Relaxed point defects in SiP (Cmc21)

Each is one defect in a periodic cell, named by the atoms that it adds and removes. Nearby atoms may have rearranged, and its site needn't be the most stable one. Unless it was free, the lattice is the bulk crystal's, which may come from another functional.

Si in place of one P atom (P71Si73, charge -1), relaxed in r2SCAN+rVV10:
144
Lattice="-8.7938 -10.2542 0 3.5175 0 13.8282 -12.3113 10.2542 0" pbc="T T T"
Si -8.797 -9.032 0.024
Si -17.591 1.227 0.016
Si -14.073 1.225 0.012
Si -10.555 1.223 0.013
Si -7.037 1.223 0.012
Si -3.521 1.226 0.014
Si -12.313 -6.753 0.579
Si -8.795 -6.76 0.604
Si -17.588 3.501 0.58
Si -14.071 3.498 0.58
Si -10.553 3.496 0.582
Si -7.036 3.497 0.58
Si -15.834 -1.323 1.367
Si -12.316 -1.326 1.366
Si -8.797 -1.328 1.368
Si -5.277 -1.324 1.367
Si -1.762 -1.331 1.364
Si -10.557 8.924 1.367
Si -10.557 -4.153 1.572
Si -7.03 -4.151 1.573
Si -14.07 -4.15 1.565
Si -3.517 -4.15 1.566
Si -12.311 6.103 1.567
Si -8.793 6.103 1.566
P -17.594 -0.017 1.947
P -14.074 -0.015 1.944
P -10.557 -0.017 1.945
P -7.039 -0.017 1.944
P -3.518 -0.016 1.946
P -0.005 -0.029 1.949
P -10.562 -6.375 1.981
P -7.024 -6.374 1.98
P -15.826 3.881 1.966
P -12.31 3.879 1.967
P -8.793 3.879 1.967
P -5.278 3.881 1.967
P -15.829 -3.198 2.622
P -12.315 -3.196 2.626
P -8.795 -3.201 2.625
P -5.272 -3.195 2.625
P -14.069 7.052 2.622
P -10.551 7.05 2.623
Si -8.791 -7.917 4.603
P -17.556 2.334 4.884
P -14.057 2.337 4.891
P -10.55 2.337 4.89
P -7.045 2.335 4.89
P -3.544 2.332 4.884
P -1.781 -0.851 5.529
P -15.815 -0.832 5.54
P -12.303 -0.833 5.544
P -8.794 -0.834 5.548
P -5.286 -0.833 5.543
P -10.525 9.404 5.529
P -10.55 -4.717 5.579
P -7.031 -4.715 5.58
P -3.512 -4.736 5.574
P -12.308 5.51 5.568
P -8.791 5.513 5.575
P -5.28 5.518 5.571
Si -7.072 -8.855 5.86
Si -15.819 1.393 5.942
Si -12.306 1.389 5.945
Si -8.795 1.388 5.946
Si -5.282 1.392 5.942
Si -1.716 1.398 5.861
Si -8.79 -6.09 6.054
Si -5.281 -6.042 6.126
Si -14.068 4.211 6.147
Si -10.551 4.209 6.149
Si -7.033 4.208 6.147
Si -3.508 4.211 6.124
Si -17.581 -1.229 6.924
Si -14.064 -1.225 6.928
Si -10.55 -1.224 6.938
Si -7.035 -1.226 6.938
Si -3.521 -1.231 6.924
Si 0.001 -1.221 6.885
Si -14.067 -3.497 7.499
Si -10.55 -3.493 7.502
Si -7.032 -3.494 7.505
Si -3.523 -3.495 7.502
Si -12.31 6.771 7.486
Si -8.785 6.761 7.501
Si -7.031 -8.933 8.204
Si -1.766 1.32 8.205
Si -15.829 1.319 8.278
Si -12.311 1.329 8.283
Si -8.794 1.329 8.285
Si -5.275 1.318 8.279
Si -8.795 -6.098 8.401
Si -5.284 -6.11 8.463
Si -7.03 4.145 8.483
Si -3.513 4.147 8.46
Si -14.074 4.152 8.483
Si -10.554 4.153 8.485
P -17.59 0.014 8.848
P -3.518 0.013 8.848
P -0.002 0.025 8.807
P -12.313 -3.886 8.885
P -8.794 -3.885 8.884
P -5.274 -3.893 8.892
P -1.754 -3.88 8.878
P -14.066 0.017 8.861
P -10.554 0.026 8.866
P -7.041 0.023 8.867
P -10.553 6.375 8.879
P -7.031 6.365 8.887
P -7.053 -7.066 9.482
P -15.835 3.198 9.529
P -12.314 3.203 9.54
P -8.795 3.204 9.54
P -5.27 3.197 9.529
P -1.746 3.19 9.479
P -14.076 -2.338 11.8
P -10.559 -2.336 11.8
P -7.039 -2.341 11.802
P -3.523 -2.342 11.804
P -0.006 -2.336 11.796
P -8.799 7.916 11.8
P -8.8 -5.517 12.473
P -5.28 -5.524 12.497
P -1.76 -5.514 12.476
P -15.833 0.84 12.459
P -12.316 0.839 12.453
P -8.797 0.837 12.452
P -5.28 0.836 12.452
P -1.762 0.84 12.451
P 1.758 0.842 12.457
P -10.556 4.739 12.48
P -7.039 4.737 12.481
P -3.522 4.737 12.478
Si -15.835 -1.385 12.858
Si -12.318 -1.385 12.856
Si -8.798 -1.387 12.855
Si -5.282 -1.388 12.858
Si -1.764 -1.385 12.856
Si 1.752 -1.384 12.854
Si -10.556 -4.211 13.056
Si -7.042 -4.214 13.064
Si -3.52 -4.213 13.065
Si -12.315 6.047 13.057
Si -8.797 6.045 13.059
Si -5.279 6.043 13.058
